Relaxed structures from a DFT study of these cases:
- Al on Ga's site with added H near the interface of amorphous SiO2 on amorphous InGaZnO4 (model 2)
- Al on Ga's site near the interface of amorphous SiO2 on amorphous InGaZnO4 (model 2)

They can include metastable forms and reference structures, such as a clean host or a free molecule. Learned potentials proposed many of the starting structures, and made any amorphous part.

A periodic cell (AlGa19HIn20O150Si35Zn20, charge +1), relaxed in r2SCAN:
246
Lattice="11 0 0 0 11 0 0 0 26.7144" pbc="T T T"
In 8.383 5.77 0.046
In 10.986 9.071 0.077
Zn 9.029 1.194 0.229
O 6.981 1.462 0.181
O 3.535 9.076 0.166
O 7.239 3.958 0.533
Zn 10.757 3.54 0.577
O 6.711 6.9 0.742
Zn 5.879 0.147 0.925
O 6.804 9.48 0.902
O 9.736 10.593 1.02
Ga 2.543 10.541 1.113
Zn 2.663 7.583 1.233
O 9.741 7.885 1.338
Zn 2.402 2.552 1.706
O 3.955 6.25 1.679
O 4.231 0.088 1.79
O 9.573 2.453 1.786
O 1.449 9.197 1.825
O 1.072 4.096 1.969
O 9.084 5.369 2.059
O 1.634 0.874 2.18
Zn 10.714 6.604 2.335
In 8.479 9.28 2.286
Zn 10.575 0.757 2.446
In 7.905 3.457 2.561
In 5.718 6.668 2.58
O 3.507 3.316 3.036
O 1.489 6.85 2.957
In 2.833 5.252 3.16
O 6.631 2.053 3.425
Ga 4.566 10.276 3.442
O 7.453 7.662 3.458
O 6.771 5.082 3.639
Ga 1.643 8.615 3.641
O 8.931 10.853 3.588
In 0.091 3.621 3.718
O 3.555 8.755 3.7
Ga 8.502 6.025 3.792
O 6.365 10.206 3.756
Zn 4.823 2.381 4.027
Zn 1.91 0.867 4.289
O 0.136 1.668 4.259
O 9.185 4.093 4.338
O 4.442 6.228 4.405
O 10.059 6.778 4.418
O 3.858 0.621 4.502
Ga 7.36 0.684 4.456
O 0.942 10.035 4.639
O 1.535 4.647 5.088
Zn 6.881 8.685 5.106
Zn 10.111 0.112 5.164
Ga 5.759 5.139 5.313
Ga 3.726 7.682 5.437
O 1.814 7.798 5.547
O 8.636 1.344 5.735
O 4.609 3.63 5.669
O 5.043 8.965 5.961
Ga 2.761 3.627 6.148
In 0.27 6.36 6.08
O 6.642 6.676 6.146
O 8.283 9.554 6.133
O 6.174 0.942 6.195
O 2.293 1.829 6.263
In 9.084 3.268 6.288
O 7.122 4.169 6.395
Ga 1.113 9.489 6.483
In 4.328 10.992 6.482
O 10.991 10.96 6.947
O 3.966 6.631 7.014
Zn 6.033 2.725 7.109
O 9.596 5.277 7.061
Zn 7.858 0.308 7.276
Ga 7.778 5.762 7.311
O 2.706 9.897 7.313
O 10.882 8.311 7.434
Ga 0.878 1.475 7.452
Zn 5.55 7.7 7.496
O 10.716 2.906 7.567
Ga 9.063 8.806 7.59
O 2.745 4.081 7.927
O 1.068 6.104 8.17
O 8.245 7.336 8.333
O 7.701 1.977 8.437
Ga 2.961 5.931 8.358
O 4.487 0.63 8.533
Zn 10.996 4.529 8.595
O 8.362 10.05 8.815
Zn 3.399 2.447 8.889
O 5.302 3.164 8.93
O 5.423 8.736 9.027
O 1.724 1.436 9.1
O 7.25 5.17 9.053
Ga 0.662 7.811 9.23
In 3.576 9.75 9.228
O 2.571 7.755 9.563
In 6.04 1.339 9.783
Ga 8.721 2.688 9.831
O 4.168 5.76 9.799
Ga 8.734 6.158 9.819
Ga 5.679 4.7 9.904
O 0.453 9.557 10.033
O 10.035 1.458 10.116
O 9.56 4.372 10.118
Zn 9.772 10.537 10.083
O 10.337 7.05 10.251
In 7.008 8.918 10.327
Ga 0.731 1.971 10.533
O 1.091 3.774 10.924
O 3.646 2.648 10.957
Ga 3.667 7.066 11.135
O 3.41 10.577 11.113
O 6.137 10.725 11.093
O 7.507 2.209 11.179
O 7.863 7.087 11.166
H 3.507 1.775 11.368
O 8.68 9.712 11.58
Al 2.662 3.924 11.737
O 5.912 4.753 11.727
In 1.501 10.049 11.747
Zn 10.588 4.656 11.925
O 5.282 7.905 11.853
O 0.968 1.086 12.113
O 3.005 5.607 12.204
In 9.635 7.928 12.261
O 2.671 8.203 12.31
In 7.488 0.355 12.523
Zn 6.944 3.415 12.666
In 6.672 6.418 12.776
In 4.303 9.628 12.8
O 10.756 6.28 12.866
Zn 1.435 7.013 13.218
O 0.281 9.045 13.309
O 2.574 3.395 13.402
O 6.168 1.922 13.525
O 8.077 4.76 13.549
O 10.321 3.455 13.611
O 8.952 0.688 13.839
O 8.142 7.584 13.828
O 2.442 10.438 13.828
In 0.913 2.09 13.912
O 5.683 10.533 14.049
In 3.466 5.042 14.27
O 5.255 6.221 14.385
Si 1.118 9.829 14.501
Si 9.164 4.103 14.589
Si 5.616 1.021 14.749
O 0.156 0.062 14.985
O 2.168 6.466 15.088
Si 9.507 10.968 15.14
O 4.135 1.472 15.235
O 8.292 3.027 15.44
Si 8.144 8.1 15.362
O 8.973 9.472 15.354
O 4 8.236 15.58
O 1.643 2.465 15.736
Si 5.277 7.237 15.688
O 9.861 5.013 15.758
O 6.567 8.168 15.771
O 1.393 8.87 15.761
O 6.596 1.127 16.046
Si 3.165 2.381 16.145
O 3.9 3.947 16.141
Si 2.507 7.745 16.056
O 9.188 0.782 16.489
Si 7.981 1.849 16.497
O 8.804 7.202 16.508
O 5.078 6.211 16.924
Si 9.394 5.825 17.089
Si 4.656 4.732 17.419
O 2.565 7.51 17.633
O 3.175 1.928 17.679
O 5.929 3.893 17.856
O 8.261 5.035 17.925
O 7.961 2.395 18.012
O 10.555 6.196 18.152
O 0.75 0.771 18.414
Si 7.405 3.812 18.53
O 3.631 4.827 18.633
Si 2.02 1.759 18.796
Si 2.581 7.917 19.204
O 1.401 3.18 19.251
O 9.861 9.773 19.27
O 2.998 9.453 19.463
Si 10.855 0.045 19.573
Si 10.854 6.553 19.716
O 1.131 7.535 19.777
O 2.889 1.077 19.984
O 3.652 7.034 20.009
O 7.371 3.842 20.137
Si 3.799 5.442 20.136
O 9.931 1.134 20.365
O 9.689 7.425 20.449
O 0.128 5.146 20.492
Si 2.559 10.597 20.537
Si 1.26 3.988 20.648
Si 9.289 8.988 20.621
O 0.961 10.495 20.636
O 5.264 5.225 20.7
O 2.658 4.73 21.02
O 7.698 9.051 20.986
Si 6.498 4.449 21.364
Si 9.4 0.592 21.809
O 0.987 2.866 21.781
O 7.778 0.544 21.918
O 9.823 9.979 21.853
O 3.188 10.47 21.991
O 7.354 5.493 22.22
Si 7.241 10.019 22.239
O 5.875 3.265 22.264
O 5.65 9.891 22.332
O 10.048 1.522 22.957
Si 4.397 10.622 23.027
Si 0.47 2.275 23.182
O 4.854 1.125 23.381
O 9.624 4.989 23.384
O 8.834 7.407 23.373
Si 8.264 5.883 23.494
Si 5.301 2.647 23.618
O 7.833 9.727 23.732
O 1.397 1.23 24.033
O 3.953 3.393 24.191
O 0.492 3.5 24.225
O 0.936 6.037 24.282
Si 8.875 8.667 24.39
O 3.897 9.943 24.398
Si 10.783 4.912 24.48
O 6.449 2.815 24.765
O 3.207 7.377 24.827
O 7.54 5.623 24.888
O 10.301 9.197 24.858
Si 2.043 6.401 25.404
Si 4.003 8.681 25.387
O 5.584 8.33 25.462
Si 1.211 1.283 25.655
Si 3.459 3.551 25.718
O 8.172 8.153 25.798
O 2.74 4.982 25.924
O 10.23 4.928 26.031
O 10.79 1.852 26.189
O 2.386 2.378 26.262
O 1.529 10.827 26.28
Si 6.357 2.914 26.38
Si 6.746 8.245 26.548
O 1.288 7.17 26.613
O 4.753 3.203 26.684

A periodic cell (AlGa19HIn20O150Si35Zn20, charge +1), relaxed in r2SCAN:
246
Lattice="11 0 0 0 11 0 0 0 26.7144" pbc="T T T"
In 8.405 5.793 0.1
In 10.994 9.022 0.065
Zn 9.036 1.154 0.237
O 6.998 1.455 0.162
O 3.519 9.042 0.151
O 7.251 3.953 0.548
Zn 10.737 3.514 0.604
O 6.7 6.903 0.756
Zn 5.891 0.171 0.95
O 6.783 9.476 0.918
O 9.743 10.535 1.002
Ga 2.546 10.506 1.101
Zn 2.664 7.549 1.237
O 9.725 7.794 1.294
Zn 2.367 2.533 1.712
O 3.945 6.222 1.716
O 4.235 0.038 1.79
O 9.565 2.411 1.82
O 1.452 9.16 1.827
O 1.032 4.061 2.013
O 9.077 5.318 2.114
O 1.631 0.834 2.165
In 8.48 9.213 2.26
Zn 10.574 0.699 2.443
Zn 10.695 6.561 2.373
In 7.885 3.424 2.578
In 5.708 6.645 2.603
O 3.499 3.287 3.02
O 1.471 6.82 2.972
In 2.806 5.215 3.184
O 6.609 1.98 3.373
Ga 4.564 10.23 3.444
O 7.456 7.62 3.462
Ga 1.658 8.572 3.647
O 8.938 10.788 3.55
O 6.736 5.047 3.654
O 3.558 8.714 3.727
In 0.02 3.563 3.751
Ga 8.479 5.968 3.845
O 6.356 10.159 3.794
Zn 4.821 2.353 4.019
Zn 1.92 0.805 4.252
O 0.159 1.606 4.265
Ga 7.371 0.637 4.42
O 9.13 4.053 4.417
O 10.042 6.737 4.45
O 3.859 0.585 4.49
O 4.405 6.202 4.464
O 0.937 9.979 4.642
O 1.507 4.606 5.071
Zn 6.88 8.648 5.121
Zn 10.09 0.068 5.152
Ga 5.725 5.105 5.334
Ga 3.718 7.644 5.511
O 4.581 3.585 5.629
O 1.813 7.742 5.588
O 8.622 1.313 5.662
O 5.017 8.95 6.005
Ga 2.749 3.575 6.079
In 0.248 6.308 6.103
O 6.642 6.711 6.128
O 8.289 9.548 6.117
O 6.158 0.938 6.253
O 2.352 1.759 6.285
In 9.004 3.22 6.408
O 7.03 4.21 6.437
Ga 1.097 9.453 6.481
In 4.308 10.998 6.487
O 10.973 10.937 6.944
O 9.538 5.288 7.14
O 3.994 6.607 7.147
Zn 6.096 2.677 7.241
Zn 7.84 0.362 7.281
Ga 7.723 5.785 7.329
O 2.688 9.863 7.307
Ga 0.865 1.464 7.399
O 10.834 2.978 7.445
Zn 5.587 7.718 7.519
O 10.873 8.293 7.455
Ga 9.063 8.826 7.577
O 2.764 4.035 7.853
O 7.981 2.257 8.153
O 1.057 6.083 8.197
Ga 2.926 5.833 8.401
O 8.202 7.393 8.363
O 4.432 0.601 8.568
Zn 10.933 4.521 8.621
Zn 3.346 2.389 8.725
O 8.389 10.122 8.788
O 5.324 3.061 9.022
O 1.66 1.438 9.078
O 7.089 5.302 9.087
O 5.418 8.719 9.078
Ga 0.658 7.789 9.238
In 3.544 9.692 9.203
O 2.61 7.691 9.607
Ga 8.604 2.699 9.804
Ga 8.684 6.188 9.833
Ga 5.608 4.643 9.944
O 0.523 9.563 10.012
Zn 9.858 10.592 10.007
O 9.47 4.399 10.135
O 3.823 5.345 10.051
O 9.978 1.535 10.182
In 5.424 1.315 10.302
O 10.316 7.06 10.253
In 7.071 8.964 10.271
Ga 0.691 2.108 10.463
O 1.144 3.911 10.785
O 3.644 2.571 10.933
O 7.346 2.161 11.085
O 3.488 10.65 11.059
Ga 3.587 7.139 11.213
O 7.85 7.144 11.186
O 6.109 10.615 11.292
H 3.18 1.905 11.473
Al 2.814 4.189 11.478
O 8.746 9.768 11.512
In 1.541 10.163 11.731
O 5.844 4.737 11.769
Zn 10.646 4.768 11.869
O 5.228 7.849 11.866
O 1.055 1.21 12.015
O 2.854 5.804 12.307
In 9.644 7.988 12.266
O 2.659 8.372 12.337
In 7.612 0.384 12.481
Zn 6.943 3.414 12.672
In 6.657 6.434 12.781
In 4.373 9.681 12.778
O 10.764 6.363 12.874
O 2.688 3.488 13.159
Zn 1.434 7.119 13.268
O 0.282 9.165 13.298
O 6.184 1.866 13.458
O 8.09 4.777 13.486
O 10.378 3.544 13.553
O 9.032 0.776 13.807
In 1.035 2.228 13.789
O 8.14 7.624 13.817
O 2.439 10.598 13.79
O 5.639 10.519 14.164
In 3.426 5.065 14.262
O 5.261 6.226 14.41
Si 9.202 4.155 14.534
Si 1.146 9.94 14.483
Si 5.623 1.038 14.745
O 0.19 0.15 15.018
Si 9.546 0.044 15.126
O 2.168 6.518 15.111
O 4.156 1.571 15.198
Si 8.166 8.162 15.346
O 8.958 9.558 15.288
O 8.333 3.067 15.375
O 1.71 2.695 15.603
O 4.029 8.268 15.584
O 9.854 5.076 15.72
Si 5.298 7.261 15.697
O 1.454 8.955 15.718
O 6.599 8.178 15.786
O 6.603 1.229 16.031
Si 3.189 2.472 16.113
O 3.94 4.016 16.146
Si 2.529 7.805 16.055
O 9.183 0.834 16.476
Si 8.003 1.927 16.47
O 8.894 7.302 16.483
O 5.1 6.271 16.963
Si 9.408 5.891 17.059
Si 4.673 4.791 17.435
O 3.106 1.95 17.616
O 2.562 7.573 17.634
O 5.933 3.936 17.879
O 8.233 5.137 17.88
O 8.008 2.499 17.975
O 10.568 6.201 18.144
O 0.725 0.797 18.4
Si 7.423 3.895 18.518
O 3.628 4.854 18.636
Si 1.996 1.783 18.774
Si 2.582 7.942 19.212
O 1.387 3.2 19.251
O 9.865 9.784 19.262
O 3.002 9.474 19.485
Si 10.844 0.067 19.569
Si 10.856 6.565 19.709
O 1.132 7.548 19.779
O 2.895 1.102 19.938
O 3.651 7.051 20.013
O 7.399 3.916 20.128
Si 3.793 5.458 20.145
O 9.911 1.147 20.358
O 9.685 7.434 20.433
O 0.12 5.16 20.494
Si 2.562 10.638 20.532
Si 9.287 8.998 20.609
O 0.963 10.543 20.631
Si 1.25 4.001 20.654
O 5.254 5.228 20.717
O 2.649 4.744 21.023
O 7.696 9.056 20.973
Si 6.498 4.457 21.37
Si 9.388 0.598 21.802
O 0.979 2.878 21.787
O 9.823 9.987 21.84
O 7.766 0.545 21.908
O 3.195 10.546 21.986
O 5.886 3.241 22.243
Si 7.235 10.018 22.23
O 7.323 5.486 22.271
O 5.643 9.881 22.322
O 10.039 1.522 22.952
Si 4.404 10.626 23.03
Si 0.461 2.271 23.185
O 4.9 1.109 23.421
O 9.605 4.983 23.414
O 8.812 7.405 23.383
Si 8.249 5.883 23.534
Si 5.327 2.643 23.617
O 7.835 9.734 23.72
O 1.386 1.223 24.032
O 3.97 3.378 24.186
O 0.47 3.483 24.241
O 0.929 6.011 24.289
Si 8.863 8.67 24.393
O 3.88 9.917 24.376
Si 10.768 4.896 24.505
O 6.479 2.843 24.757
O 3.207 7.35 24.809
O 7.549 5.642 24.942
O 10.301 9.177 24.85
Si 2.05 6.374 25.398
Si 3.994 8.66 25.372
O 5.576 8.322 25.458
Si 1.213 1.266 25.657
Si 3.473 3.528 25.715
O 8.155 8.188 25.806
O 2.753 4.96 25.921
O 10.23 4.912 26.06
O 10.796 1.829 26.212
O 2.393 2.36 26.258
O 1.534 10.806 26.269
Si 6.38 2.918 26.375
O 1.299 7.144 26.609
Si 6.728 8.246 26.555
O 4.771 3.182 26.675

A periodic cell (AlGa19HIn20O150Si35Zn20, net moment 1 μB), relaxed in r2SCAN:
246
Lattice="11 0 0 0 11 0 0 0 26.7144" pbc="T T T"
In 8.393 5.785 0.066
In 10.982 9.058 0.071
Zn 9.023 1.176 0.221
O 6.975 1.458 0.151
O 3.524 9.066 0.155
O 7.237 3.96 0.519
Zn 10.742 3.527 0.587
O 6.706 6.909 0.732
O 6.801 9.49 0.896
Zn 5.886 0.167 0.957
O 9.735 10.573 1.007
Ga 2.535 10.536 1.109
Zn 2.654 7.574 1.238
O 9.725 7.849 1.302
Zn 2.383 2.548 1.722
O 3.952 6.246 1.671
O 4.223 0.078 1.783
O 9.544 2.429 1.758
O 1.437 9.19 1.814
O 1.056 4.08 1.97
O 9.076 5.352 2.063
O 1.621 0.864 2.166
In 8.48 9.26 2.281
Zn 10.559 0.756 2.446
Zn 10.7 6.597 2.35
In 7.897 3.448 2.558
In 5.711 6.671 2.58
O 1.486 6.848 2.945
O 3.531 3.323 3.001
In 2.836 5.25 3.166
O 6.62 2.027 3.39
Ga 4.557 10.268 3.441
O 7.453 7.654 3.453
O 6.756 5.074 3.634
Ga 1.634 8.611 3.639
O 8.928 10.842 3.576
O 3.545 8.749 3.688
O 6.358 10.196 3.748
In 0.097 3.636 3.751
Ga 8.491 6.008 3.803
Zn 4.819 2.377 4.019
O 0.128 1.665 4.243
Zn 1.898 0.859 4.288
O 9.165 4.085 4.338
Ga 7.352 0.675 4.446
O 4.436 6.229 4.407
O 10.055 6.771 4.407
O 3.847 0.621 4.491
O 0.928 10.033 4.633
O 1.552 4.651 5.088
Zn 6.876 8.676 5.105
Zn 10.105 0.111 5.16
Ga 5.753 5.138 5.315
Ga 3.719 7.681 5.439
O 1.809 7.801 5.541
O 8.628 1.339 5.722
O 4.607 3.62 5.662
O 5.033 8.966 5.957
In 0.266 6.358 6.081
O 6.641 6.679 6.146
O 8.277 9.55 6.133
O 6.166 0.941 6.184
Ga 2.763 3.619 6.151
O 2.286 1.821 6.262
In 9.07 3.263 6.296
O 7.11 4.171 6.404
Ga 1.104 9.486 6.482
In 4.315 10.997 6.476
O 10.982 10.959 6.947
O 3.963 6.63 7.021
Zn 6.019 2.723 7.109
O 9.588 5.277 7.07
Zn 7.846 0.304 7.266
Ga 7.77 5.764 7.319
O 2.695 9.898 7.309
O 10.879 8.307 7.439
Ga 0.873 1.471 7.457
Zn 5.545 7.707 7.497
O 10.709 2.9 7.575
Ga 9.06 8.805 7.591
O 2.749 4.071 7.931
O 1.071 6.103 8.185
O 8.239 7.34 8.347
O 7.705 1.973 8.434
Ga 2.962 5.92 8.361
O 4.485 0.63 8.53
Zn 10.986 4.532 8.585
O 8.358 10.054 8.818
Zn 3.403 2.44 8.893
O 5.307 3.158 8.94
O 5.418 8.74 9.032
O 1.722 1.433 9.107
O 7.25 5.171 9.067
Ga 0.666 7.808 9.234
In 3.567 9.754 9.223
O 2.575 7.759 9.575
In 6.047 1.323 9.78
Ga 8.725 2.69 9.825
O 4.161 5.75 9.81
Ga 8.738 6.158 9.825
Ga 5.678 4.696 9.911
O 0.457 9.555 10.041
O 10.035 1.459 10.13
O 9.563 4.373 10.13
Zn 9.78 10.537 10.073
O 10.342 7.05 10.265
In 7.015 8.917 10.321
Ga 0.731 1.975 10.538
O 1.095 3.772 10.949
O 3.645 2.651 10.964
Ga 3.669 7.076 11.132
O 3.405 10.604 11.107
O 6.13 10.715 11.123
O 7.514 2.203 11.182
O 7.872 7.089 11.179
H 3.506 1.773 11.364
O 8.691 9.719 11.586
Al 2.67 3.929 11.742
O 5.905 4.755 11.741
In 1.507 10.053 11.752
Zn 10.592 4.67 11.923
O 5.289 7.901 11.855
O 0.965 1.087 12.122
O 3.001 5.618 12.211
In 9.645 7.932 12.261
O 2.686 8.22 12.318
In 7.517 0.362 12.517
Zn 6.946 3.415 12.659
In 6.675 6.424 12.779
In 4.338 9.66 12.761
O 10.762 6.285 12.885
Zn 1.442 7.029 13.211
O 0.294 9.048 13.332
O 2.594 3.402 13.413
O 6.192 1.919 13.54
O 10.325 3.459 13.622
O 8.074 4.759 13.565
O 8.149 7.588 13.842
O 2.455 10.454 13.837
O 8.96 0.695 13.862
In 0.926 2.1 13.909
O 5.686 10.528 14.075
In 3.479 5.062 14.263
O 5.267 6.237 14.405
Si 1.137 9.841 14.511
Si 9.167 4.103 14.594
Si 5.631 1.018 14.758
O 0.169 0.067 15.005
O 2.18 6.481 15.096
O 4.153 1.485 15.242
Si 9.522 10.973 15.156
Si 8.157 8.106 15.372
O 8.985 9.478 15.375
O 8.3 3.03 15.457
O 4.016 8.244 15.626
O 1.651 2.471 15.74
Si 5.293 7.245 15.709
O 9.865 5.012 15.767
O 6.585 8.173 15.801
O 1.415 8.89 15.781
O 6.604 1.127 16.064
Si 3.176 2.393 16.141
O 3.908 3.96 16.146
Si 2.517 7.752 16.067
O 9.199 0.783 16.508
Si 7.99 1.849 16.508
O 8.825 7.211 16.52
O 5.102 6.214 16.946
Si 9.398 5.826 17.093
Si 4.663 4.736 17.424
O 2.556 7.497 17.645
O 3.183 1.938 17.677
O 5.927 3.887 17.873
O 8.255 5.043 17.927
O 7.969 2.4 18.024
O 10.559 6.184 18.163
O 0.755 0.774 18.405
Si 7.408 3.816 18.535
O 3.632 4.833 18.636
Si 2.024 1.764 18.786
O 1.401 3.183 19.246
Si 2.577 7.914 19.209
O 9.867 9.77 19.259
O 2.996 9.451 19.461
Si 10.857 0.047 19.561
Si 10.855 6.55 19.722
O 1.127 7.538 19.79
O 2.891 1.079 19.975
O 3.646 7.035 20.023
O 7.38 3.852 20.143
Si 3.801 5.443 20.14
O 9.929 1.135 20.347
O 9.685 7.424 20.446
O 0.133 5.145 20.501
Si 2.559 10.601 20.531
Si 1.263 3.984 20.649
Si 9.289 8.989 20.61
O 0.961 10.501 20.628
O 5.268 5.232 20.7
O 2.663 4.722 21.022
O 7.696 9.055 20.968
Si 6.498 4.45 21.367
Si 9.395 0.596 21.792
O 0.989 2.854 21.771
O 9.822 9.983 21.838
O 7.773 0.547 21.89
O 3.189 10.475 21.983
O 5.863 3.258 22.248
O 7.344 5.488 22.235
Si 7.239 10.023 22.223
O 5.648 9.89 22.317
O 10.039 1.526 22.939
Si 4.397 10.619 23.023
Si 0.466 2.27 23.176
O 4.862 1.119 23.376
O 9.624 5.001 23.38
O 8.817 7.418 23.359
Si 8.263 5.891 23.503
Si 5.298 2.646 23.612
O 7.838 9.743 23.712
O 1.388 1.223 24.02
O 3.947 3.386 24.177
O 0.486 3.5 24.208
O 0.938 6.031 24.272
Si 8.87 8.677 24.381
O 3.89 9.934 24.384
Si 10.781 4.911 24.481
O 6.452 2.828 24.747
O 3.21 7.37 24.809
O 10.303 9.191 24.841
O 7.551 5.637 24.901
Si 2.046 6.397 25.395
Si 3.998 8.675 25.382
O 5.58 8.335 25.452
Si 1.208 1.276 25.647
Si 3.455 3.542 25.709
O 8.16 8.178 25.783
O 2.742 4.976 25.908
O 10.231 4.92 26.027
O 10.785 1.844 26.169
O 2.382 2.372 26.241
O 1.53 10.82 26.264
Si 6.36 2.916 26.367
Si 6.739 8.257 26.544
O 1.291 7.168 26.597
O 4.754 3.196 26.663

A periodic cell (AlGa19HIn20O150Si35Zn20, net moment 1 μB), relaxed in r2SCAN:
246
Lattice="11 0 0 0 11 0 0 0 26.7144" pbc="T T T"
O 6.985 1.445 0.147
In 8.413 5.791 0.096
In 10.99 9.023 0.052
Zn 9.023 1.144 0.227
O 3.52 9.037 0.152
O 7.25 3.951 0.53
Zn 10.725 3.502 0.614
O 6.714 6.909 0.734
O 6.795 9.486 0.898
Zn 5.899 0.177 0.999
O 9.742 10.529 0.982
Ga 2.541 10.507 1.102
Zn 2.656 7.548 1.238
O 9.723 7.78 1.263
Zn 2.355 2.539 1.72
O 3.957 6.227 1.676
O 4.222 0.044 1.792
O 9.534 2.389 1.778
O 1.428 9.165 1.805
O 1.022 4.059 2.008
O 1.615 0.839 2.145
O 9.082 5.313 2.09
Zn 10.706 6.548 2.344
In 8.491 9.213 2.254
Zn 10.557 0.717 2.443
In 7.895 3.427 2.577
In 5.719 6.655 2.578
O 1.487 6.823 2.936
O 3.541 3.314 2.953
In 2.843 5.231 3.18
O 6.601 1.986 3.348
O 7.467 7.635 3.448
Ga 4.556 10.258 3.464
O 8.944 10.801 3.533
O 6.751 5.06 3.634
Ga 1.616 8.585 3.63
O 3.524 8.75 3.688
O 6.36 10.179 3.74
In 0.07 3.608 3.8
Ga 8.489 5.977 3.825
Zn 4.817 2.385 4.011
Zn 1.914 0.815 4.235
O 0.169 1.634 4.256
Ga 7.364 0.648 4.405
O 9.144 4.06 4.394
O 4.441 6.252 4.404
O 10.063 6.743 4.405
O 3.844 0.624 4.485
O 0.907 10.013 4.614
Zn 10.091 0.096 5.15
O 1.561 4.631 5.082
Zn 6.873 8.677 5.103
Ga 5.734 5.142 5.318
Ga 3.716 7.718 5.428
O 1.79 7.786 5.53
O 8.615 1.323 5.64
O 4.581 3.632 5.602
O 5.016 9.02 5.951
Ga 2.78 3.611 6.148
In 0.265 6.33 6.078
O 6.649 6.732 6.13
O 8.29 9.559 6.105
O 6.154 0.942 6.229
O 2.398 1.789 6.335
In 9.026 3.224 6.389
O 7.046 4.227 6.403
In 4.262 0.093 6.521
Ga 1.084 9.476 6.46
O 10.984 10.968 6.941
O 3.963 6.681 7.005
O 9.569 5.3 7.098
Zn 6.131 2.671 7.199
Zn 7.835 0.37 7.276
Ga 7.76 5.796 7.3
O 2.676 9.874 7.279
Ga 0.9 1.471 7.43
O 10.879 2.992 7.398
O 10.866 8.318 7.446
Zn 5.55 7.758 7.472
Ga 9.049 8.827 7.569
O 2.81 4.123 7.913
O 8.038 2.258 8.124
O 1.062 6.103 8.169
Ga 2.965 5.968 8.343
O 8.216 7.383 8.37
O 4.388 0.605 8.62
Zn 10.957 4.527 8.566
O 8.378 10.117 8.784
Zn 3.316 2.511 8.901
O 5.375 3.036 8.944
O 1.648 1.454 9.129
O 7.266 5.178 9.059
O 5.421 8.722 9.058
Ga 0.662 7.806 9.215
In 3.542 9.688 9.179
O 2.571 7.712 9.571
Ga 5.657 4.648 9.728
O 4.262 5.825 9.724
Ga 8.609 2.716 9.787
Ga 8.741 6.168 9.818
Zn 9.853 10.571 9.989
O 9.552 4.38 10.137
O 0.507 9.556 10.054
O 9.934 1.503 10.225
O 10.344 7.061 10.258
In 7.057 8.963 10.266
In 5.267 1.335 10.425
Ga 0.668 1.984 10.564
O 3.751 2.702 10.916
O 1.121 3.762 10.973
O 7.351 2.224 11.104
Ga 3.704 7.051 11.126
O 3.491 10.525 11.096
O 7.88 7.099 11.189
O 6.119 10.631 11.315
O 8.754 9.739 11.519
Al 2.721 3.794 11.748
O 5.897 4.763 11.685
In 1.569 10.081 11.763
Zn 10.623 4.691 11.885
H 4.936 4.881 11.93
O 5.303 7.849 11.899
O 0.911 1.071 12.14
O 3.385 5.431 12.164
In 9.673 7.95 12.217
O 2.688 8.132 12.319
In 7.682 0.425 12.393
Zn 6.975 3.37 12.698
In 6.728 6.511 12.838
In 4.413 9.619 12.783
O 10.771 6.291 12.875
Zn 1.36 7.155 13.312
O 2.492 3.439 13.448
O 0.315 9.028 13.377
O 6.177 1.838 13.475
O 8.026 4.792 13.509
O 10.284 3.504 13.612
O 9.022 0.772 13.829
O 2.469 10.434 13.814
In 0.868 2.123 13.912
O 8.224 7.63 13.866
O 5.596 10.474 14.225
In 3.395 5.09 14.3
O 5.279 6.201 14.421
Si 1.157 9.864 14.532
Si 9.131 4.16 14.568
Si 5.612 0.998 14.756
O 0.176 0.079 15.013
Si 9.528 0.041 15.146
O 2.13 6.527 15.126
O 4.154 1.561 15.222
O 8.227 3.1 15.404
Si 8.182 8.161 15.393
O 8.914 9.584 15.383
O 4.032 8.223 15.629
O 9.798 5.078 15.745
Si 5.303 7.217 15.721
O 1.615 2.454 15.751
O 6.608 8.125 15.81
O 1.454 8.95 15.825
O 6.603 1.175 16.047
Si 3.145 2.407 16.139
Si 2.531 7.786 16.102
O 3.842 3.992 16.171
O 9.219 0.9 16.468
Si 7.973 1.922 16.48
O 8.911 7.321 16.548
O 5.086 6.212 16.971
Si 9.369 5.881 17.095
Si 4.621 4.742 17.448
O 3.17 1.938 17.672
O 2.574 7.51 17.673
O 5.882 3.882 17.889
O 8.164 5.138 17.882
O 7.984 2.488 17.989
O 10.538 6.139 18.18
O 0.75 0.767 18.411
Si 7.378 3.878 18.52
O 3.602 4.849 18.667
Si 2.017 1.761 18.787
Si 2.569 7.913 19.243
O 1.393 3.178 19.255
O 9.872 9.76 19.259
O 2.989 9.448 19.494
Si 10.853 0.043 19.57
Si 10.842 6.532 19.734
O 1.108 7.527 19.787
O 2.892 1.079 19.972
O 7.38 3.905 20.128
O 3.623 7.033 20.072
Si 3.78 5.439 20.178
O 9.914 1.127 20.346
O 9.669 7.412 20.443
O 0.124 5.133 20.52
Si 2.554 10.612 20.55
Si 9.28 8.98 20.606
O 0.957 10.513 20.645
Si 1.25 3.967 20.665
O 5.249 5.224 20.73
O 7.686 9.048 20.956
O 2.647 4.705 21.053
Si 6.494 4.45 21.379
Si 9.38 0.586 21.79
O 0.971 2.83 21.775
O 9.811 9.974 21.832
O 7.758 0.537 21.877
O 3.186 10.506 22.001
O 5.883 3.231 22.241
Si 7.228 10.012 22.214
O 7.33 5.48 22.265
O 5.637 9.871 22.309
O 10.022 1.508 22.944
Si 4.403 10.612 23.035
Si 0.451 2.249 23.184
O 4.898 1.1 23.402
O 9.616 4.994 23.398
O 8.806 7.413 23.357
Si 8.258 5.887 23.525
Si 5.323 2.633 23.618
O 7.836 9.741 23.7
O 1.376 1.203 24.024
O 3.964 3.367 24.174
O 0.469 3.477 24.214
O 0.939 6.003 24.274
Si 8.866 8.675 24.375
O 3.888 9.916 24.385
Si 10.775 4.891 24.496
O 6.478 2.836 24.748
O 3.212 7.349 24.799
O 10.308 9.176 24.824
O 7.562 5.646 24.931
Si 2.054 6.372 25.389
O 5.579 8.317 25.447
Si 3.997 8.654 25.379
Si 1.211 1.258 25.653
Si 3.469 3.521 25.708
O 8.156 8.198 25.781
O 2.755 4.956 25.903
O 10.236 4.9 26.044
O 10.791 1.825 26.188
O 2.389 2.355 26.237
O 1.54 10.798 26.256
Si 6.378 2.91 26.371
Si 6.736 8.255 26.542
O 1.298 7.143 26.591
O 4.769 3.178 26.658
